Relaxed structures from a DFT study of O on C's site next to a vacancy of Si in SiC (F-43m); 3C polytype

They can include metastable forms, forms that only their symmetry keeps from distorting, and reference structures, such as a clean host or a free molecule. Many lattices were held, and may come from another functional. Learned potentials proposed many of the starting structures, and made any amorphous part.

A supercell with the defect (107 C, 1 O and 107 Si atoms, charge -1, net moment 1 μB), relaxed in HSE06:
215
Lattice="0 13.0701 0 -13.0701 0 0 0 0 13.0701" pbc="T T T"
Si -13.067 0.001 -0.001
Si -4.357 0.003 0.001
Si -6.54 2.175 0.002
Si -2.18 2.181 -0.001
Si -6.534 6.535 0
Si -2.173 6.534 0.005
Si -4.354 8.717 0.014
Si -6.537 10.896 0.004
Si -2.175 10.893 0.001
C -11.981 1.089 1.088
C -7.623 1.082 1.092
C -3.267 1.091 1.089
C -9.804 3.267 1.087
C -5.445 3.273 1.084
C -1.091 3.269 1.088
C -11.987 5.448 1.09
C -7.622 5.447 1.084
C -3.268 5.448 1.088
C -9.795 7.624 1.081
C -5.444 7.626 1.092
C -1.09 7.628 1.087
C -11.979 9.802 1.087
C -7.622 9.8 1.086
C -3.263 9.806 1.091
C -9.802 11.978 1.087
C -5.442 11.98 1.088
C -1.088 11.982 1.09
Si -10.891 -0.001 2.177
Si -2.178 0.002 2.18
Si -8.715 2.177 2.175
Si -4.357 2.182 2.177
Si 0 2.18 2.178
Si -10.892 4.357 2.175
Si -6.537 4.358 2.177
Si -2.179 4.357 2.18
Si -8.712 6.534 2.178
Si -4.357 6.535 2.184
Si -0.001 6.535 2.176
Si -10.887 8.712 2.176
Si -6.537 8.713 2.184
Si -2.176 8.714 2.18
Si -13.067 10.891 2.179
Si -8.714 10.89 2.179
Si -4.357 10.893 2.181
Si -6.537 13.068 2.176
C -9.804 1.088 3.266
C -5.445 1.085 3.263
C -1.09 1.09 3.268
C -11.983 3.268 3.267
C -7.627 3.265 3.262
C -3.268 3.269 3.268
C -9.807 5.445 3.261
C -5.446 5.446 3.266
C -1.09 5.447 3.266
C -11.988 7.624 3.261
C -7.625 7.624 3.267
C -3.265 7.628 3.266
C -9.802 9.802 3.265
C -5.443 9.807 3.264
C -1.09 9.803 3.269
C -11.981 11.98 3.267
C -7.623 11.984 3.26
C -3.267 11.981 3.269
Si -4.357 -0.001 4.361
Si 0.001 0 4.358
Si -10.892 2.18 4.358
Si -6.538 2.174 4.352
Si -2.18 2.181 4.359
Si -8.714 4.361 4.359
Si -4.363 4.358 4.362
Si 0 4.358 4.359
Si -10.892 6.538 4.356
Si -6.54 6.533 4.365
Si -2.179 6.536 4.355
Si -8.712 8.711 4.369
Si -4.365 8.711 4.358
Si 0.001 8.714 4.36
Si -10.89 10.889 4.358
Si -6.54 10.894 4.353
Si -2.179 10.892 4.36
Si -8.715 13.067 4.356
C -11.983 1.089 5.446
C -7.627 1.085 5.444
C -3.268 1.09 5.447
C -9.805 3.266 5.444
C -5.452 3.256 5.434
C -1.093 3.269 5.447
C -11.984 5.445 5.446
C -7.631 5.443 5.437
C -3.262 5.454 5.44
C -9.815 7.616 5.431
C -5.446 7.632 5.436
C -11.981 9.802 5.447
C -7.612 9.821 5.427
C -3.271 9.801 5.449
C -9.803 11.979 5.445
C -1.091 11.98 5.447
C -1.098 7.625 5.455
C -5.445 11.976 5.451
Si -6.537 -0.001 6.537
Si -2.179 0.002 6.536
Si -8.714 2.181 6.54
Si -4.363 2.184 6.536
Si 0 2.18 6.536
Si -10.88 4.365 6.544
Si -6.559 4.358 6.535
Si -2.187 4.359 6.537
Si -13.066 6.536 6.538
Si -4.384 6.542 6.53
Si -10.877 8.709 6.536
Si -2.188 8.717 6.543
Si -13.067 10.891 6.535
Si -8.712 10.877 6.534
Si -4.359 10.883 6.544
Si -10.892 13.067 6.535
Si -8.677 6.561 6.567
Si -6.573 8.677 6.555
C -5.344 5.33 7.506
C -7.667 7.683 7.546
C -9.806 1.084 7.624
C -5.446 1.089 7.625
C -1.09 1.088 7.626
C -11.984 3.267 7.623
C -7.631 3.261 7.622
C -3.264 3.263 7.632
C -9.797 5.444 7.623
C -1.096 5.449 7.628
C -11.979 7.623 7.625
C -9.807 9.81 7.633
C -5.449 9.781 7.65
C -1.091 9.801 7.628
C -11.986 11.982 7.626
C -7.622 11.976 7.626
C -3.268 11.98 7.626
C -3.3 7.623 7.655
Si -8.712 0 8.713
Si -4.358 0.005 8.713
Si 0 -0.001 8.712
Si -10.892 2.179 8.717
Si -6.54 2.187 8.712
Si -2.179 2.178 8.714
Si -13.066 4.36 8.714
Si -8.677 4.391 8.741
Si -4.386 4.355 8.72
Si -10.871 6.532 8.71
Si -2.179 6.537 8.716
Si -13.061 8.711 8.712
Si -8.67 8.656 8.67
Si -4.339 8.745 8.715
Si -10.887 10.886 8.707
Si -6.534 10.891 8.714
Si -2.172 10.898 8.711
C -11.987 1.083 9.802
C -7.624 1.09 9.802
C -3.266 1.088 9.806
C -9.815 3.253 9.794
C -5.448 3.26 9.81
C -1.098 3.277 9.803
C -11.979 5.446 9.801
C -3.3 5.478 9.801
C -9.792 7.619 9.799
C -1.089 7.625 9.803
C -11.979 9.801 9.804
C -7.591 9.774 9.795
C -3.266 9.805 9.809
C -9.795 11.972 9.802
C -5.444 11.984 9.804
C -1.09 11.979 9.806
C -7.669 5.37 9.864
O -5.26 7.804 9.982
Si -8.673 6.492 10.837
Si -6.537 0.005 10.891
Si -2.177 0.003 10.891
Si -8.713 2.191 10.89
Si -4.365 2.18 10.889
Si 0 2.183 10.891
Si -10.877 4.357 10.887
Si -6.574 4.378 10.855
Si -2.189 4.365 10.895
Si -13.061 6.533 10.889
Si -4.339 6.537 10.923
Si -10.875 8.699 10.877
Si -6.537 8.735 10.914
Si -2.165 8.716 10.895
Si -13.063 10.889 10.889
Si -8.702 10.877 10.886
Si -4.355 10.906 10.895
Si -10.886 13.068 10.89
C -9.802 1.087 11.98
C -5.444 1.086 11.984
C -1.09 1.091 11.981
C -7.612 3.25 11.999
C -11.982 3.269 11.98
C -3.271 3.271 11.979
C -1.092 5.449 11.979
C -9.809 5.455 11.99
C -5.45 5.472 11.96
C -11.979 7.626 11.979
C -7.592 7.617 11.954
C -3.266 7.631 11.983
C -9.796 9.797 11.975
C -5.438 9.803 11.982
C -1.086 9.805 11.982
C -11.978 11.979 11.98
C -7.622 11.977 11.978
C -3.264 11.982 11.984
Si -8.713 0 13.068
Si -10.89 2.18 13.067
Si -13.068 4.357 13.068
Si -8.712 4.355 13.056
Si -4.36 4.365 13.062
Si -10.889 6.53 13.065
Si -13.063 8.711 13.067
Si -8.702 8.708 13.056
Si -10.886 10.888 13.066
